Relaxed crystal structures

Al3O3(BO3) (P-3), relaxed in r2SCAN+rVV10:
{"group": "P-3", "cell": {"a": 4.662, "c": 9.292}, "sites": [["B", "2d", "1/3", "2/3", 0.3497], ["Al", "2d", "1/3", "2/3", 0.024], ["Al", "2c", 0, 0, 0.2229], ["Al", "2d", "2/3", "1/3", 0.2566], ["O", "6g", 0.3547, 0.326, 0.1173], ["O", "6g", 0.3243, 0.9609, 0.3439]]}

NaMn3O6 (Cmcm), relaxed in r2SCAN+rVV10:
{"group": "Cmcm", "cell": {"a": 8.466, "b": 5.061, "c": 11.183}, "sites": [["Na", "4c", 0, 0.6785, 0.25], ["Mn", "4a", 0, 0, 0], ["Mn", "8e", 0.334, 0, 0], ["O", "8f", 0, 0.3657, 0.0921], ["O", "16h", 0.3322, 0.3279, 0.0866]]}

B3AsO6 (P31m), relaxed in r2SCAN+rVV10:
{"group": "P31m", "cell": {"a": 4.4, "c": 6.061}, "sites": [["As", "1a", 0, 0, 0.505], ["B", "3c", 0.3365, 0, 0.1248], ["O", "3c", 0.6642, 0, 0.0344], ["O", "3c", 0.3378, 0, 0.3509]]}

Al3AsO6 (P-3), relaxed in r2SCAN+rVV10:
{"group": "P-3", "cell": {"a": 4.75, "c": 21.273}, "sites": [["As", "2d", "2/3", "1/3", 0.2918], ["As", "2c", 0, 0, 0.4121], ["Al", "2d", "1/3", "2/3", 0.0115], ["Al", "2c", 0, 0, 0.0894], ["Al", "2d", "2/3", "1/3", 0.1133], ["Al", "2d", "1/3", "2/3", 0.197], ["Al", "2c", 0, 0, 0.2109], ["Al", "2d", "1/3", "2/3", 0.5001], ["O", "6g", 0.3606, 0.3327, 0.0507], ["O", "6g", 0.3055, -0.0055, 0.1524], ["O", "6g", 0.0057, 0.6625, 0.2521], ["O", "6g", 0.337, -0.0005, 0.4512]]}

Al3AsO6 (P21/m), relaxed in r2SCAN+rVV10:
{"group": "P2_1/m", "cell": {"a": 3.718, "b": 8.41, "c": 6.925, "beta": 104.44}, "sites": [["As", "2e", 0.2207, 0.25, 0.4552], ["Al", "2e", 0.3144, 0.25, 0.0869], ["Al", "4f", 0.3039, 0.5768, 0.1417], ["O", "2e", 0.2157, 0.75, 0.9567], ["O", "4f", 0.2177, 0.0767, 0.9133], ["O", "4f", 0.3861, 0.1033, 0.3028], ["O", "2e", 0.3974, 0.75, 0.3278]]}

Al3AsO6 (R-3), relaxed in r2SCAN+rVV10:
{"group": "R-3", "cell": {"a": 4.75, "c": 63.929}, "sites": [["As", "6c", 0, 0, 0.2362], ["As", "6c", 0, 0, 0.4707], ["Al", "6c", 0, 0, 0.3372], ["Al", "6c", 0, 0, 0.0297], ["Al", "6c", 0, 0, 0.2956], ["Al", "6c", 0, 0, 0.3989], ["Al", "6c", 0, 0, 0.0701], ["Al", "6c", 0, 0, 0.1667], ["O", "18f", 0.3606, 0.3327, 0.0169], ["O", "18f", 0.3056, 0.9944, 0.0507], ["O", "18f", 0.0054, 0.6628, 0.0839], ["O", "18f", 0.3376, 0.0005, 0.4838]]}
